Relaxed structures from a DFT study of the 180° domain wall on (010) in polar orthorhombic (Pca21) Hf0.375Zr0.625O2

They can include metastable forms and reference structures, such as a clean host or a free molecule. Learned potentials proposed many of the starting structures, and made any amorphous part.

The alloy with the wall at one place (21 Hf, 112 O and 35 Zr atoms), relaxed in r2SCAN+rVV10:
168
Lattice="5.068 5.2553 -0.0009 -5.068 5.2553 0.0004 -0.0046 -0.0014 35.2477" pbc="T T T"
O -1.234 1.369 0.23
O -3.753 6.515 0.218
O 1.316 6.499 0.22
O -1.219 6.627 0.211
Zr 0.07 2.803 1.158
Zr -2.462 5.076 1.163
Hf 2.613 5.075 1.155
Zr 0.075 8.057 1.164
O -3.098 3.296 2.131
O 1.964 3.308 2.121
O -0.572 4.591 2.116
O -0.578 9.849 2.128
O -0.565 1.958 2.902
O -3.116 5.927 2.896
O 1.98 5.932 2.889
O -0.573 7.208 2.892
Hf 0.095 0.174 3.859
Zr 0.098 5.426 3.857
Zr -2.445 7.718 3.86
Hf 2.634 7.704 3.859
O -1.173 3.849 4.82
O -3.709 4.016 4.808
O 1.359 4.018 4.834
O -1.162 9.121 4.822
O -1.168 1.233 5.227
O -1.169 6.492 5.238
O -3.718 6.649 5.233
O 1.363 6.662 5.228
Hf 0.089 2.793 6.194
Zr -2.447 5.085 6.197
Zr 2.632 5.089 6.203
Hf 0.095 8.054 6.191
O -3.138 3.299 7.172
O 1.923 3.304 7.179
O -0.597 4.543 7.182
O -0.587 9.802 7.191
O -0.586 1.919 7.9
O -3.131 5.927 7.913
O 1.946 5.933 7.912
O -0.589 7.183 7.894
Hf 0.1 0.167 8.898
Zr 0.096 5.414 8.894
Zr -2.435 7.719 8.889
Zr 2.631 7.714 8.892
O -1.162 3.846 9.877
O -3.702 4.032 9.864
O 1.377 4.034 9.88
O -1.161 9.117 9.87
O -1.163 1.21 10.267
O -1.163 6.48 10.265
O 1.377 6.65 10.274
O -3.703 6.653 10.256
Zr -2.438 5.091 11.248
Hf 2.639 5.085 11.243
Zr 0.096 8.045 11.247
Zr 0.1 2.789 11.25
O -3.121 3.312 12.224
O 1.96 3.313 12.219
O -0.591 4.558 12.246
O -0.599 9.82 12.242
O 1.932 5.934 12.947
O -0.589 1.925 12.962
O -3.149 5.941 12.957
O -0.592 7.178 12.959
Hf 0.092 0.17 13.949
Hf 0.1 5.423 13.946
Zr -2.442 7.718 13.945
Zr 2.628 7.715 13.938
O -1.161 3.854 14.912
O -3.707 4.03 14.905
O 1.356 4.023 14.911
O -1.166 9.121 14.911
O -1.162 1.233 15.324
O -1.168 6.48 15.311
O 1.362 6.644 15.309
O -3.714 6.652 15.322
Hf 0.092 2.797 16.285
Zr -2.441 5.083 16.29
Zr 2.629 5.089 16.29
Zr 0.098 8.053 16.291
O -3.088 3.288 17.249
O 1.952 3.292 17.247
O -0.556 4.573 17.248
O -0.567 9.83 17.266
O -0.582 1.951 18.017
O -3.125 5.915 18.027
O 1.958 5.929 18.027
O -0.587 7.204 18.018
Hf 0.069 0.18 18.992
Zr 0.069 5.426 18.987
Zr -2.47 7.707 18.984
Hf 2.611 7.699 18.99
O 1.309 3.885 19.936
O -1.237 3.985 19.917
O 3.837 4.012 19.93
O 1.299 9.133 19.903
O -1.209 1.251 20.362
O -1.202 6.509 20.369
O -3.745 6.622 20.364
O 1.342 6.627 20.376
Zr 0.033 2.801 21.315
Zr -2.499 5.075 21.308
Hf 2.565 5.077 21.304
Zr 0.033 8.059 21.307
O -1.854 3.304 22.286
O -4.389 4.596 22.261
O 0.681 4.605 22.262
O -1.863 8.569 22.283
O -1.864 5.945 23.041
O 3.199 5.943 23.031
O 0.686 1.968 23.05
O 0.679 7.228 23.054
Zr 0.01 0.167 24.002
Zr 0.015 5.427 24.006
Hf -2.518 7.708 24.011
Hf 2.543 7.705 24.01
O 1.29 3.861 24.964
O -1.262 4.019 24.964
O 3.811 4.013 24.97
O 1.283 9.109 24.97
O -1.261 1.389 25.374
O -3.779 6.483 25.376
O 1.284 6.492 25.39
O -1.256 6.653 25.388
Zr 0.017 2.791 26.34
Hf -2.523 5.079 26.336
Hf 2.548 5.081 26.338
Hf 0.013 8.054 26.338
O -1.831 3.329 27.325
O -4.36 4.565 27.315
O 0.72 4.568 27.322
O -1.821 8.58 27.324
O -1.852 5.942 28.044
O 3.223 5.946 28.039
O 0.68 7.199 28.048
O 0.687 1.942 28.056
Zr 0.006 0.159 29.038
Zr 0.004 5.419 29.032
Zr -2.525 7.717 29.037
Zr 2.538 7.717 29.034
O 1.264 3.853 30.016
O -1.27 4.026 30.014
O 3.797 4.026 30.018
O 1.263 9.107 30.012
O -1.271 1.395 30.411
O -3.804 6.482 30.415
O 1.263 6.483 30.411
O -1.27 6.652 30.413
Zr -0.002 2.794 31.393
Zr -2.529 5.087 31.393
Zr 2.531 5.085 31.394
Zr 0.002 8.044 31.395
O -1.884 3.295 32.361
O -4.411 4.585 32.352
O 0.65 4.587 32.359
O -1.872 8.557 32.37
O 0.699 1.959 33.124
O -1.843 5.933 33.125
O 3.218 5.939 33.122
O 0.691 7.206 33.132
Zr 0.03 0.173 34.087
Hf 0.027 5.43 34.095
Hf -2.506 7.702 34.094
Hf 2.559 7.697 34.093
O -1.197 3.879 35.008
O -3.729 3.988 35.02
O 1.339 4.002 35.016
O -1.21 9.136 35.034

The alloy with the wall at one place (21 Hf, 112 O and 35 Zr atoms), relaxed in r2SCAN+rVV10:
168
Lattice="5.068 5.2553 0.0005 -5.068 5.2553 -0.0003 0.003 0.001 35.2479" pbc="T T T"
O -1.276 1.365 0.227
O -3.813 6.505 0.215
O 1.273 6.513 0.227
O -1.273 6.634 0.222
Zr 0.027 2.802 1.17
Zr -2.512 5.078 1.162
Hf 2.563 5.079 1.163
Zr 0.024 8.061 1.163
O -3.159 3.31 2.143
O 1.926 3.313 2.139
O -0.615 4.601 2.117
O 4.441 4.606 2.117
O -0.623 1.974 2.91
O -3.147 5.947 2.895
O 1.929 5.946 2.891
O -0.625 7.226 2.904
Zr 0.044 0.169 3.86
Zr 0.048 5.429 3.86
Hf -2.485 7.712 3.867
Hf 2.579 7.707 3.868
O -1.23 3.866 4.82
O -3.753 4.017 4.826
O 1.323 4.023 4.821
O -1.224 9.111 4.828
O 1.321 1.394 5.234
O -1.223 6.496 5.243
O 3.837 6.485 5.235
O 1.315 6.655 5.241
Zr 0.042 2.795 6.198
Hf -2.489 5.086 6.193
Hf 2.582 5.082 6.196
Hf 0.048 8.056 6.195
O -3.187 3.328 7.179
O 1.891 3.333 7.183
O -0.661 4.572 7.178
O -0.648 9.824 7.172
O -0.628 1.946 7.914
O -3.163 5.949 7.897
O 1.91 5.946 7.902
O -0.621 7.203 7.905
Zr 0.053 0.163 8.895
Zr 0.054 5.423 8.89
Zr -2.48 7.719 8.893
Zr 2.584 7.722 8.894
O -1.205 3.857 9.874
O -3.739 4.03 9.876
O 1.328 4.03 9.872
O -1.206 9.112 9.87
O 1.329 1.399 10.27
O -1.205 6.487 10.269
O 3.862 6.486 10.272
O 1.328 6.656 10.27
Zr 0.057 2.797 11.252
Zr -2.474 5.09 11.254
Zr 2.586 5.091 11.251
Zr 0.057 8.049 11.252
O -3.137 3.305 12.227
O 1.938 3.301 12.22
O -0.593 4.591 12.219
O -0.602 9.844 12.21
O -0.645 1.961 12.984
O -3.159 5.943 12.983
O 1.896 5.938 12.985
O -0.632 7.212 12.989
Zr 0.023 0.177 13.947
Hf 0.029 5.435 13.953
Hf -2.503 7.707 13.951
Hf 2.56 7.701 13.955
O 1.262 3.893 14.873
O -1.277 3.998 14.872
O 3.783 3.999 14.882
O 1.261 9.126 14.885
O 1.289 1.383 15.322
O -1.248 6.508 15.319
O 3.811 6.509 15.333
O 1.29 6.616 15.331
Zr -0.011 2.805 16.265
Zr -2.547 5.077 16.268
Hf 2.52 5.078 16.262
Zr -0.011 8.059 16.271
O -1.901 3.302 17.241
O 3.157 3.304 17.224
O 0.648 4.594 17.225
O 0.623 9.849 17.233
O 0.621 1.951 18.002
O -1.9 5.933 18
O 3.158 5.93 18
O 0.637 7.218 18.006
Hf -0.042 0.179 18.963
Zr -0.028 5.424 18.967
Zr -2.565 7.716 18.965
Hf 2.498 7.71 18.968
O 1.23 3.856 19.937
O -1.303 4.01 19.927
O 3.777 4.027 19.928
O 1.229 9.116 19.918
O -1.296 1.403 20.328
O -3.845 6.484 20.336
O 1.238 6.499 20.342
O -1.294 6.655 20.346
Hf -0.033 2.793 21.3
Zr -2.568 5.087 21.304
Zr 2.509 5.09 21.309
Hf -0.027 8.058 21.298
O -1.863 3.304 22.285
O 0.659 4.545 22.291
O -1.863 8.558 22.28
O 0.65 9.804 22.297
O 0.643 1.924 23.006
O -1.887 5.933 23.02
O 3.198 5.931 23.02
O 0.656 7.182 23.001
Hf -0.037 0.167 24.005
Zr -0.031 5.419 24
Zr -2.57 7.719 23.994
Zr 2.5 7.718 24.002
O 1.232 3.855 24.988
O -1.307 4.028 24.98
O 3.761 4.044 24.977
O 1.219 9.113 24.971
O -1.307 1.391 25.374
O -3.846 6.474 25.363
O 1.233 6.476 25.381
O -1.307 6.663 25.368
Hf 2.498 5.086 26.35
Zr -0.032 2.789 26.355
Zr -2.57 5.096 26.353
Zr -0.034 8.051 26.354
O -1.882 3.313 27.331
O 3.175 3.318 27.324
O 0.667 4.566 27.35
O 0.655 9.817 27.352
O 0.661 1.924 28.062
O -1.858 5.94 28.062
O 3.207 5.941 28.053
O 0.651 7.184 28.068
Zr -2.562 7.723 29.05
Zr 2.505 7.716 29.044
Hf -0.032 0.175 29.053
Hf -0.029 5.424 29.053
O 1.225 3.858 30.02
O -1.292 4.027 30.018
O 3.771 4.035 30.008
O 1.231 9.123 30.013
O -1.292 1.399 30.421
O -3.842 6.494 30.427
O 1.234 6.481 30.416
O -1.295 6.648 30.418
Hf -0.038 2.803 31.39
Zr -2.567 5.089 31.395
Zr 2.507 5.09 31.394
Zr -0.024 8.055 31.394
O 3.163 3.295 32.347
O -1.9 3.291 32.358
O 0.629 4.571 32.359
O 0.621 9.839 32.365
O 0.632 1.95 33.117
O -1.885 5.928 33.124
O 3.181 5.924 33.136
O 0.666 7.211 33.124
Hf -0.011 0.183 34.094
Zr 0.001 5.43 34.093
Zr -2.544 7.711 34.085
Hf 2.531 7.703 34.096
O -1.245 3.871 35.025
O -3.774 3.997 35.012
O 1.296 4.006 35.042
O -1.242 9.154 35.023

The alloy with the wall at one place (21 Hf, 112 O and 35 Zr atoms), relaxed in r2SCAN+rVV10:
168
Lattice="5.068 5.2553 0 -5.068 5.2553 0 0.0058 0.0019 35.2479" pbc="T T T"
O -1.284 1.366 0.229
O -3.82 6.505 0.217
O 1.265 6.513 0.229
O -1.28 6.634 0.223
Zr 0.019 2.803 1.171
Zr -2.52 5.078 1.163
Hf 2.556 5.078 1.163
Zr 0.017 8.062 1.163
O -3.164 3.308 2.14
O 1.92 3.311 2.137
O -0.621 4.602 2.115
O 4.436 4.607 2.115
O -0.631 1.975 2.913
O -3.155 5.945 2.897
O 1.921 5.944 2.893
O -0.633 7.227 2.906
Zr 0.032 0.17 3.861
Zr 0.035 5.431 3.861
Hf -2.497 7.711 3.869
Hf 2.567 7.705 3.867
O -1.243 3.871 4.812
O -3.766 4.011 4.819
O 1.309 4.017 4.815
O -1.237 9.116 4.821
O 1.308 1.386 5.238
O -1.236 6.503 5.247
O 3.825 6.493 5.239
O 1.303 6.647 5.244
Zr 0.031 2.798 6.193
Hf -2.498 5.081 6.188
Hf 2.571 5.077 6.192
Hf 0.039 8.059 6.191
O -0.632 9.839 7.147
O -3.169 3.31 7.152
O 1.908 3.314 7.157
O -0.643 4.589 7.151
O -0.623 1.965 7.933
O -3.158 5.928 7.915
O 1.915 5.925 7.919
O -0.615 7.222 7.923
Zr 0.019 0.172 8.893
Zr 0.02 5.431 8.889
Zr -2.514 7.708 8.89
Zr 2.549 7.71 8.891
O 1.256 3.884 9.841
O -1.279 4.001 9.839
O 3.79 3.998 9.842
O 1.256 9.14 9.839
O 1.286 1.37 10.275
O -1.247 6.514 10.274
O 3.819 6.511 10.278
O 1.285 6.626 10.276
Zr -0.012 2.802 11.228
Zr -2.539 5.082 11.228
Zr 2.521 5.081 11.228
Zr -0.01 8.055 11.228
O -1.905 3.298 12.2
O 3.172 3.303 12.205
O 0.626 4.593 12.195
O 0.636 9.844 12.189
O 0.654 1.959 12.959
O -1.887 5.939 12.961
O 3.171 5.943 12.958
O 0.646 7.207 12.967
Zr -0.028 0.168 13.923
Hf -0.032 5.43 13.928
Hf -2.564 7.712 13.929
Hf 2.502 7.705 13.929
O 1.242 3.87 14.88
O -1.295 4.019 14.879
O 3.763 4.023 14.89
O 1.242 9.108 14.889
O -1.303 1.396 15.303
O -3.823 6.493 15.293
O 1.246 6.475 15.294
O -1.29 6.654 15.287
Zr -0.022 2.793 16.264
Zr -2.556 5.086 16.268
Hf 2.511 5.087 16.261
Zr -0.02 8.049 16.269
O 3.186 3.323 17.244
O 0.678 4.573 17.246
O -1.871 3.323 17.262
O 0.653 9.83 17.252
O 0.659 1.934 17.978
O 3.196 5.948 17.975
O -1.861 5.951 17.975
O 0.677 7.2 17.98
Hf -0.033 0.176 18.96
Zr -0.019 5.419 18.962
Zr -2.556 7.721 18.963
Hf 2.508 7.714 18.965
O 1.236 3.849 19.943
O -1.298 4.018 19.933
O 3.782 4.035 19.933
O 1.235 9.109 19.922
O -1.291 1.408 20.323
O -3.841 6.479 20.331
O 1.242 6.494 20.335
O -1.29 6.661 20.34
Hf -0.029 2.792 21.302
Zr -2.564 5.089 21.306
Zr 2.513 5.091 21.311
Hf -0.022 8.057 21.3
O -1.856 3.305 22.289
O 0.667 4.544 22.295
O -1.856 8.56 22.284
O 0.658 9.802 22.3
O 0.651 1.921 23.005
O -1.879 5.935 23.018
O 3.206 5.934 23.019
O 0.664 7.179 22.999
Hf -0.034 0.166 24.006
Zr -0.028 5.419 24.001
Zr -2.567 7.72 23.995
Zr 2.503 7.719 24.002
O 1.234 3.854 24.99
O -1.305 4.029 24.982
O 3.763 4.045 24.979
O 1.221 9.113 24.973
O -1.305 1.391 25.375
O -3.845 6.474 25.364
O 1.235 6.476 25.382
O -1.305 6.663 25.369
Zr -0.031 2.79 26.356
Zr -2.569 5.096 26.355
Hf 2.499 5.086 26.351
Zr -0.033 8.052 26.356
O -1.882 3.313 27.333
O 3.175 3.318 27.326
O 0.667 4.566 27.352
O 0.655 9.818 27.353
O 0.66 1.924 28.063
O -1.859 5.941 28.064
O 3.205 5.942 28.054
O 0.65 7.184 28.069
Zr 2.503 7.716 29.045
Hf -0.034 0.175 29.055
Hf -0.031 5.424 29.054
Zr -2.564 7.723 29.051
O 1.222 3.858 30.021
O -1.295 4.027 30.02
O 3.768 4.035 30.009
O 1.228 9.124 30.013
O -1.295 1.399 30.423
O -3.846 6.494 30.429
O 1.231 6.481 30.418
O -1.298 6.649 30.419
Hf -0.042 2.803 31.391
Zr -2.571 5.089 31.395
Zr 2.503 5.09 31.395
Zr -0.028 8.055 31.395
O 3.157 3.294 32.347
O -1.905 3.291 32.359
O 0.623 4.572 32.36
O 0.616 9.84 32.365
O 0.626 1.95 33.119
O -1.891 5.928 33.126
O 3.175 5.925 33.137
O 0.659 7.211 33.126
Hf -0.017 0.183 34.095
Zr -0.006 5.43 34.094
Zr -2.55 7.711 34.087
Hf 2.524 7.703 34.097
O -1.249 3.872 35.025
O -3.779 3.998 35.012
O 1.292 4.007 35.043
O -1.246 9.155 35.023

The alloy with the wall at one place (21 Hf, 112 O and 35 Zr atoms), relaxed in r2SCAN+rVV10:
168
Lattice="5.068 5.2553 0 -5.068 5.2553 0 0.0058 0.0019 35.2479" pbc="T T T"
O -1.225 1.364 0.222
O -3.762 6.504 0.21
O 1.324 6.512 0.222
O -1.221 6.633 0.216
Zr 0.078 2.801 1.164
Zr -2.46 5.077 1.156
Hf 2.615 5.077 1.157
Zr 0.076 8.06 1.157
O -3.108 3.309 2.137
O 1.977 3.312 2.133
O -0.563 4.599 2.112
O -0.575 9.859 2.111
O -0.572 1.973 2.905
O -3.095 5.946 2.889
O 1.981 5.945 2.884
O -0.573 7.225 2.898
Zr 0.097 0.168 3.854
Zr 0.101 5.427 3.854
Hf -2.432 7.711 3.862
Hf 2.632 7.706 3.861
O -1.177 3.864 4.815
O -3.699 4.016 4.821
O 1.376 4.022 4.816
O -1.171 9.109 4.823
O -1.178 1.228 5.228
O -1.17 6.494 5.237
O -3.694 6.648 5.228
O 1.369 6.655 5.234
Zr 0.095 2.793 6.192
Hf -2.436 5.085 6.187
Hf 2.635 5.081 6.191
Hf 0.101 8.054 6.189
O -3.138 3.329 7.177
O 1.94 3.334 7.18
O -0.611 4.568 7.176
O -0.599 9.82 7.17
O -0.577 1.942 7.906
O -3.112 5.95 7.89
O 1.961 5.947 7.893
O -0.569 7.2 7.897
Zr 0.111 0.16 8.889
Zr 0.112 5.42 8.884
Zr -2.422 7.72 8.887
Zr 2.642 7.723 8.888
O -1.146 3.85 9.877
O -3.68 4.035 9.879
O 1.387 4.035 9.875
O -1.146 9.104 9.874
O -1.147 1.221 10.263
O -1.145 6.478 10.26
O -3.68 6.661 10.261
O 1.387 6.663 10.261
Zr 0.114 2.792 11.253
Zr -2.417 5.094 11.254
Zr 2.642 5.095 11.251
Zr 0.114 8.043 11.253
O -3.108 3.323 12.248
O 1.965 3.319 12.243
O -0.564 4.573 12.24
O -0.575 9.824 12.233
O -0.61 1.938 12.96
O -3.124 5.962 12.96
O 1.932 5.958 12.96
O -0.597 7.192 12.966
Zr 0.099 0.166 13.944
Hf 0.106 5.425 13.952
Hf -2.428 7.714 13.951
Hf 2.636 7.711 13.952
O -1.161 3.86 14.897
O -3.692 4.015 14.909
O 1.376 4.032 14.907
O -1.172 9.113 14.919
O -1.174 1.233 15.324
O -1.163 6.486 15.31
O 1.374 6.642 15.322
O -3.695 6.659 15.315
Zr 0.097 2.798 16.287
Zr -2.435 5.086 16.288
Hf 2.639 5.082 16.286
Zr 0.104 8.052 16.293
O 1.979 3.312 17.25
O -0.556 4.591 17.245
O -3.082 3.299 17.257
O -0.563 9.849 17.254
O -0.572 1.962 18.031
O -3.123 5.926 18.023
O 1.973 5.935 18.017
O -0.578 7.212 18.021
Hf 0.076 0.183 18.988
Zr 0.081 5.434 18.985
Zr -2.463 7.71 18.988
Hf 2.615 7.704 18.99
O 1.308 3.878 19.931
O -1.225 3.99 19.917
O 3.854 4.008 19.922
O 1.304 9.137 19.909
O -1.193 1.263 20.365
O -1.189 6.515 20.377
O -3.741 6.625 20.369
O 1.342 6.641 20.365
Hf 0.035 2.803 21.301
Zr -2.498 5.077 21.305
Zr 2.579 5.08 21.307
Hf 0.041 8.066 21.296
O -1.834 3.283 22.261
O -4.387 4.568 22.276
O 0.688 4.565 22.27
O -1.834 8.537 22.259
O 0.663 1.942 23.031
O -1.866 5.914 23.042
O 3.217 5.912 23.044
O 0.677 7.199 23.024
Hf 0.012 0.17 24.005
Zr 0.019 5.423 24.002
Zr -2.52 7.713 23.996
Zr 2.55 7.712 24.002
O 1.286 3.862 24.98
O -1.253 4.018 24.972
O 3.815 4.034 24.97
O 1.273 9.12 24.963
O -1.253 1.383 25.378
O -3.793 6.478 25.367
O 1.287 6.481 25.385
O -1.254 6.655 25.372
Zr 0.022 2.789 26.35
Zr -2.517 5.093 26.348
Hf 2.551 5.083 26.345
Zr 0.02 8.051 26.349
O -1.833 3.31 27.325
O -4.364 4.562 27.345
O 0.716 4.566 27.343
O -1.844 8.57 27.318
O 0.708 1.924 28.06
O -1.811 5.936 28.061
O 3.254 5.937 28.051
O 0.698 7.185 28.066
Hf 0.019 0.174 29.049
Hf 0.022 5.423 29.048
Zr -2.511 7.72 29.045
Zr 2.556 7.714 29.039
O 1.276 3.858 30.015
O -1.241 4.024 30.013
O 3.823 4.032 30.003
O 1.282 9.123 30.006
O -1.241 1.397 30.417
O -3.792 6.493 30.423
O 1.284 6.48 30.413
O -1.245 6.646 30.414
Hf 0.012 2.802 31.385
Zr -2.516 5.087 31.389
Zr 2.558 5.089 31.388
Zr 0.026 8.054 31.388
O -1.856 8.549 32.341
O -1.85 3.29 32.352
O -4.397 4.583 32.358
O 0.679 4.57 32.353
O 0.682 1.949 33.112
O -1.835 5.926 33.119
O 3.232 5.923 33.13
O 0.716 7.21 33.119
Hf 0.041 0.182 34.088
Zr 0.051 5.429 34.088
Zr -2.493 7.71 34.08
Hf 2.581 7.701 34.09
O -1.191 3.87 35.019
O -3.72 3.997 35.006
O 1.35 4.006 35.037
O -1.188 9.154 35.017

The alloy with the wall at one place (21 Hf, 112 O and 35 Zr atoms), relaxed in r2SCAN+rVV10:
168
Lattice="5.068 5.2553 0 -5.068 5.2553 0 0.0058 0.0019 35.2479" pbc="T T T"
O -1.22 1.364 0.224
O -3.757 6.504 0.212
O 1.329 6.512 0.224
O -1.216 6.632 0.219
Zr 0.083 2.801 1.166
Zr -2.456 5.077 1.158
Hf 2.62 5.077 1.159
Zr 0.081 8.06 1.159
O -3.102 3.309 2.139
O 1.983 3.312 2.134
O -0.558 4.599 2.113
O -0.57 9.86 2.112
O -0.565 1.973 2.906
O -3.089 5.946 2.891
O 1.986 5.944 2.886
O -0.567 7.225 2.9
Zr 0.102 0.168 3.856
Zr 0.105 5.428 3.856
Hf -2.427 7.711 3.863
Hf 2.637 7.706 3.863
O -1.173 3.864 4.816
O -3.695 4.016 4.822
O 1.38 4.022 4.817
O -1.166 9.11 4.824
O -1.173 1.228 5.229
O -1.166 6.494 5.239
O -3.69 6.649 5.229
O 1.373 6.655 5.236
Zr 0.1 2.793 6.194
Hf -2.432 5.085 6.188
Hf 2.639 5.081 6.192
Hf 0.105 8.055 6.191
O -3.133 3.33 7.178
O 1.945 3.334 7.181
O -0.607 4.569 7.177
O -0.595 9.82 7.17
O -0.572 1.943 7.907
O -3.107 5.949 7.892
O 1.966 5.947 7.895
O -0.564 7.201 7.899
Zr 0.115 0.16 8.89
Zr 0.115 5.42 8.885
Zr -2.418 7.721 8.888
Zr 2.645 7.723 8.889
O -1.144 3.85 9.878
O -3.678 4.035 9.88
O 1.389 4.035 9.876
O -1.144 9.105 9.875
O -1.146 1.221 10.263
O -1.144 6.478 10.26
O -3.679 6.662 10.261
O 1.389 6.664 10.261
Zr 0.114 2.791 11.253
Zr -2.417 5.094 11.254
Zr 2.642 5.096 11.251
Zr 0.114 8.043 11.254
O 1.961 3.321 12.247
O -0.568 4.571 12.242
O -0.58 9.822 12.236
O -3.113 3.326 12.252
O -0.613 1.937 12.957
O -3.127 5.965 12.957
O 1.929 5.96 12.958
O -0.599 7.191 12.963
Zr 0.101 0.166 13.944
Hf -2.427 7.715 13.95
Hf 0.108 5.424 13.951
Hf 2.636 7.712 13.952
O -1.159 3.855 14.903
O -3.691 4.021 14.916
O 1.378 4.037 14.912
O -1.17 9.108 14.926
O -1.173 1.225 15.32
O -1.162 6.479 15.305
O 1.375 6.648 15.318
O -3.694 6.666 15.311
Zr 0.095 2.794 16.29
Zr -2.437 5.091 16.293
Hf 2.637 5.085 16.289
Zr 0.102 8.047 16.296
O -3.112 3.316 17.283
O 1.95 3.329 17.273
O -0.585 4.574 17.269
O -0.593 9.831 17.28
O -0.593 1.942 18.011
O -3.145 5.948 18.003
O 1.953 5.952 17.998
O -0.601 7.192 17.999
Hf 0.094 0.173 18.989
Zr 0.097 5.424 18.988
Zr -2.445 7.723 18.99
Hf 2.633 7.71 18.991
O -3.708 4.021 19.939
O -1.171 3.848 19.951
O 1.362 4.023 19.964
O -1.16 9.12 19.953
O -1.165 1.237 20.357
O -1.165 6.497 20.369
O -3.714 6.648 20.364
O 1.367 6.661 20.359
Hf 0.096 2.799 21.325
Zr -2.441 5.084 21.328
Zr 2.638 5.088 21.334
Hf 0.103 8.061 21.32
O -3.105 3.285 22.282
O 1.956 3.289 22.289
O -0.562 4.565 22.289
O -0.554 9.824 22.299
O -0.565 1.941 23.05
O -0.569 7.205 23.045
O -3.109 5.91 23.069
O 1.966 5.917 23.067
Hf 0.079 0.179 24.031
Zr 0.075 5.431 24.023
Zr -2.455 7.71 24.023
Zr 2.613 7.707 24.027
O 1.321 3.89 24.977
O -1.219 3.998 24.967
O 3.848 4.013 24.965
O 1.306 9.145 24.958
O -1.191 1.245 25.407
O -1.191 6.514 25.406
O -3.733 6.624 25.401
O 1.35 6.623 25.423
Hf 2.576 5.079 26.346
Zr 0.048 2.804 26.355
Zr -2.492 5.084 26.352
Zr 0.044 8.063 26.355
O -1.847 3.292 27.308
O -4.377 4.583 27.329
O 0.702 4.589 27.329
O -1.858 8.552 27.3
O 0.684 1.944 28.088
O -1.835 5.92 28.088
O 3.231 5.922 28.078
O 0.673 7.204 28.094
Zr -2.507 7.718 29.05
Zr 2.56 7.711 29.045
Hf 0.022 0.179 29.056
Hf 0.024 5.428 29.055
O 1.283 3.865 30.013
O -1.234 4.017 30.012
O 3.829 4.026 30.002
O 1.289 9.131 30.005
O -1.233 1.393 30.426
O -3.784 6.499 30.432
O 1.293 6.486 30.421
O -1.237 6.643 30.423
Hf 0.021 2.803 31.387
Zr -2.509 5.087 31.391
Zr 2.566 5.088 31.39
Zr 0.035 8.056 31.39
O -1.851 8.548 32.342
O -1.845 3.289 32.353
O -4.393 4.585 32.359
O 0.683 4.572 32.354
O 0.685 1.951 33.117
O -1.832 5.925 33.124
O 3.234 5.921 33.135
O 0.718 7.212 33.123
Hf 0.045 0.182 34.09
Zr 0.056 5.43 34.09
Zr -2.488 7.709 34.083
Hf 2.586 7.701 34.093
O -1.186 3.87 35.021
O -3.715 3.997 35.008
O 1.355 4.006 35.038
O -1.183 9.153 35.019
